Relaxed structures: Pnma YF3(101) on P-3m1 MgBr2(0001)

1 cell of YF3(101) on 4 of MgBr2(0001), with [010] along [1-100]; the film is strained by −0.8% and −3.1% in the plane and +1.9% along its normal. The learned potential PET-MAD placed the film on the substrate, for up to three pairs of terminations. DFT then relaxed up to 6 Å on each side of the interface, with the rest of the substrate held and the rest of the film rigid, and the same atoms of each slab alone.

The interface (24 Br, 72 F, 12 Mg and 24 Y atoms), relaxed in r2SCAN+rVV10:
132
Lattice="0 6.6227 0 -7.6472 0 0 0 0 53.76" pbc="T T F"
Br -5.733 1.105 6.9
Br -1.91 1.105 6.9
Br -7.645 4.416 6.9
Br -3.821 4.416 6.9
Mg -3.823 0.002 8.402
Mg 0 0.002 8.402
Mg -5.735 3.314 8.402
Mg -1.912 3.314 8.402
Br -7.645 2.209 9.898
Br -3.821 2.209 9.898
Br -5.733 5.52 9.898
Br -1.909 5.52 9.898
Br -5.735 1.104 13.157
Br -1.912 1.104 13.157
Br -3.824 4.415 13.157
Br 0 4.415 13.157
Mg -3.824 0 14.655
Mg 0 0 14.655
Mg -5.735 3.311 14.655
Mg -1.912 3.311 14.655
Br -3.824 2.208 16.152
Br 0 2.208 16.152
Br -5.735 5.519 16.152
Br -1.912 5.519 16.152
Br -1.965 1.034 19.41
Br -5.772 1.059 19.409
Br -0.053 4.339 19.41
Br -3.861 4.35 19.434
Mg -5.785 3.248 20.934
Mg -1.957 3.227 20.921
Mg -3.88 6.566 20.926
Mg -0.036 6.57 20.882
Br -3.866 2.132 22.445
Br -0.056 2.137 22.431
Br -5.813 5.462 22.371
Br -1.926 5.473 22.405
F -3.889 4.731 24.628
F -0.118 4.767 25.145
F -6.065 0.188 25.323
F -6.04 2.757 25.326
Y -2.13 4.786 25.894
Y -5.688 4.783 26.032
F -1.492 0.273 26.145
F -1.501 2.671 26.142
Y -7.172 1.474 26.69
F -3.839 6.13 26.709
F -3.834 3.457 26.758
Y -3.071 1.476 27.372
F -7.005 3.544 27.546
F -7.003 6.024 27.547
F -5.288 1.472 27.956
F -1.773 4.785 28.125
F -1.073 1.474 28.511
F -5.108 4.783 28.873
F -3.408 0.231 29.194
F -3.402 2.702 29.207
Y -7.265 4.784 29.429
F -6.68 0.236 30.004
F -6.678 2.707 30.005
Y -3.177 4.781 29.991
F -1.325 3.538 30.367
F -1.327 6.029 30.366
Y -4.856 1.469 30.455
Y -0.718 1.472 30.928
F -4.593 6.024 31.248
F -4.588 3.536 31.251
F -2.894 1.465 31.63
F -6.944 4.783 31.807
F -6.301 1.468 32.259
F -2.703 4.786 32.437
F -1.006 0.23 32.817
F -1.008 2.715 32.815
Y -4.88 4.781 33.137
Y -0.756 4.782 33.611
F -4.254 0.23 33.67
F -4.25 2.719 33.674
F -6.572 3.534 34.044
F -6.567 6.022 34.049
Y -2.419 1.469 34.108
Y -5.941 1.472 34.582
F -2.164 3.536 34.905
F -2.169 6.024 34.902
F -0.47 1.465 35.284
F -4.519 4.783 35.46
F -3.876 1.468 35.913
F -0.279 4.786 36.09
F -6.229 0.23 36.471
F -6.231 2.715 36.468
Y -2.456 4.781 36.791
F -1.83 0.23 37.324
F -1.825 2.719 37.328
Y -5.979 4.782 37.264
F -4.148 3.534 37.698
F -4.143 6.022 37.702
Y -7.642 1.469 37.762
Y -3.517 1.472 38.235
F -7.387 3.536 38.558
F -7.392 6.024 38.556
F -5.693 1.465 38.938
F -2.095 4.783 39.114
F -1.452 1.468 39.566
F -5.502 4.786 39.744
F -3.804 0.23 40.125
F -3.807 2.715 40.122
Y -0.032 4.781 40.444
Y -3.555 4.782 40.918
F -7.053 0.23 40.977
F -7.048 2.719 40.982
Y -5.216 1.471 41.382
F -1.714 3.544 41.376
F -1.714 6.018 41.379
Y -1.13 1.47 41.961
F -4.985 3.545 42.189
F -4.987 6.021 42.187
F -3.282 1.471 42.481
F -7.317 4.784 42.87
F -6.626 1.471 43.24
F -3.101 4.784 43.435
F -1.402 0.242 43.861
F -1.402 2.702 43.861
Y -5.311 4.784 44.015
F -4.523 0.136 44.679
F -4.522 2.81 44.679
Y -1.22 4.784 44.695
F -6.878 3.583 45.23
F -6.878 5.984 45.23
Y -2.69 1.473 45.426
Y -6.244 1.472 45.468
F -2.299 3.5 46.103
F -2.3 6.068 46.102
F -0.575 1.474 46.309
F -4.555 1.469 46.838

The strained slab of Pnma YF3(101) alone (72 F and 24 Y atoms), relaxed in r2SCAN+rVV10:
96
Lattice="0 6.6227 0 -7.6472 0 0 0 0 35.84" pbc="T T F"
F -3.871 4.779 6.803
F -0.175 4.78 7.332
F -6.105 0.181 7.522
F -6.105 2.754 7.522
Y -2.164 4.78 8.137
Y -5.718 4.779 8.197
F -1.518 0.266 8.393
F -1.518 2.671 8.394
Y -7.186 1.468 8.922
F -3.877 3.439 8.94
F -3.877 6.12 8.939
Y -3.091 1.468 9.607
F -7.002 3.546 9.76
F -7.001 6.012 9.76
F -5.303 1.467 10.182
F -1.793 4.779 10.36
F -1.082 1.469 10.745
F -5.112 4.779 11.13
F -3.42 0.229 11.429
F -3.418 2.705 11.431
Y -7.266 4.78 11.652
F -6.686 0.234 12.232
F -6.685 2.703 12.235
Y -3.183 4.779 12.234
F -1.331 3.533 12.597
F -1.33 6.026 12.598
Y -4.864 1.466 12.695
Y -0.725 1.469 13.167
F -4.596 3.533 13.49
F -4.6 6.02 13.487
F -2.901 1.462 13.869
F -6.951 4.78 14.046
F -6.308 1.465 14.498
F -2.71 4.782 14.675
F -1.013 0.227 15.056
F -1.015 2.711 15.054
Y -4.887 4.777 15.376
Y -0.763 4.779 15.85
F -4.261 0.227 15.909
F -4.257 2.716 15.913
Y -2.426 1.466 16.347
F -6.579 3.531 16.283
F -6.574 6.019 16.288
Y -5.948 1.469 16.821
F -2.171 3.533 17.144
F -2.176 6.02 17.141
F -0.477 1.462 17.523
F -4.526 4.78 17.699
F -3.883 1.465 18.152
F -0.286 4.782 18.329
F -6.236 0.227 18.71
F -6.238 2.711 18.707
Y -2.463 4.777 19.029
Y -5.986 4.779 19.503
F -1.837 0.227 19.563
F -1.832 2.716 19.567
F -4.155 3.531 19.937
F -4.15 6.019 19.941
Y -0.002 1.466 20.001
Y -3.524 1.469 20.474
F -7.394 3.533 20.797
F -7.399 6.02 20.794
F -5.7 1.462 21.176
F -2.102 4.78 21.353
F -1.459 1.465 21.805
F -5.509 4.782 21.983
F -3.811 0.227 22.364
F -3.814 2.711 22.361
Y -0.039 4.777 22.683
F -7.06 0.227 23.216
F -7.055 2.716 23.221
Y -3.562 4.779 23.157
Y -5.223 1.468 23.621
F -1.721 3.541 23.615
F -1.721 6.015 23.618
Y -1.137 1.467 24.2
F -4.992 3.542 24.427
F -4.995 6.018 24.426
F -3.289 1.468 24.72
F -7.324 4.781 25.109
F -6.633 1.468 25.479
F -3.108 4.781 25.674
F -1.409 0.239 26.1
F -1.409 2.699 26.1
Y -5.318 4.78 26.255
F -4.53 0.133 26.918
F -4.529 2.806 26.918
Y -1.227 4.78 26.934
F -6.885 3.58 27.469
F -6.885 5.981 27.469
Y -6.252 1.469 27.707
Y -2.697 1.47 27.665
F -2.306 3.497 28.342
F -2.307 6.065 28.341
F -0.582 1.471 28.548
F -4.562 1.466 29.077
